Relaxed structures: Ta3WS6Te2

One point defect at a time was put into Ta3WS6Te2: S vacancy (site 4 of 6); S vacancy (site 5 of 6). The perfect cell has 24 atoms. Its lattice was held, and the atoms relaxed.

A neutral S vacancy (site 4 of 6) in Ta3WS6Te2 (P1), 24-atom cell, relaxed in rVV10:
23
Lattice="-6.7327 0.0014 0.0001 3.3662 -0.0041 5.8999 1.6805 13.1734 -2.9576" pbc="T T T"
S -3.369 11.614 -1.998
S -0.003 11.611 -1.999
S -5.051 8.034 -1.033
Ta -3.227 6.62 -0.169
Ta -0.141 6.619 -0.169
W -3.369 13.171 -0.08
W -0.002 13.165 -0.081
S -1.687 11.646 0.891
S 1.681 11.646 0.89
S -1.682 1.547 0.961
S -5.049 1.554 0.958
S 0.048 5.169 1.85
S -3.419 5.17 1.851
Te -3.379 8.637 1.889
Te 0.01 8.637 1.888
Ta -1.685 6.56 2.867
Ta -1.685 13.164 2.905
Ta 1.68 13.164 2.905
Ta 1.681 6.587 3.05
S -3.363 1.509 3.852
S -0.002 1.509 3.851
Te 1.682 4.405 4.824
Te -1.685 4.575 4.83

A neutral S vacancy (site 5 of 6) in Ta3WS6Te2 (P1), 24-atom cell, relaxed in rVV10:
23
Lattice="-6.7327 0.0014 0.0001 3.3662 -0.0041 5.8999 1.6805 13.1734 -2.9576" pbc="T T T"
S -0.006 11.617 -2.148
Te -5.057 4.532 -0.903
Te -1.671 4.572 -0.936
S -5.05 8.068 -0.906
S -1.679 8.052 -0.906
Ta -3.371 6.605 0.11
Ta 0.009 6.619 0.165
S -1.698 11.637 0.696
S 1.686 11.637 0.697
S -5.054 1.282 0.762
S -1.686 1.586 0.773
Te -3.359 8.663 2.016
S -3.363 5.081 2.061
S -0.003 5.058 2.064
Te -0.004 8.719 2.062
W -1.686 0.022 2.728
W -5.053 0.025 2.794
Ta -1.673 6.572 3.015
Ta 1.675 6.583 2.975
S -3.385 1.57 3.687
S 0.014 1.571 3.689
Ta -3.446 0.012 5.618
Ta 0.072 0.012 5.619
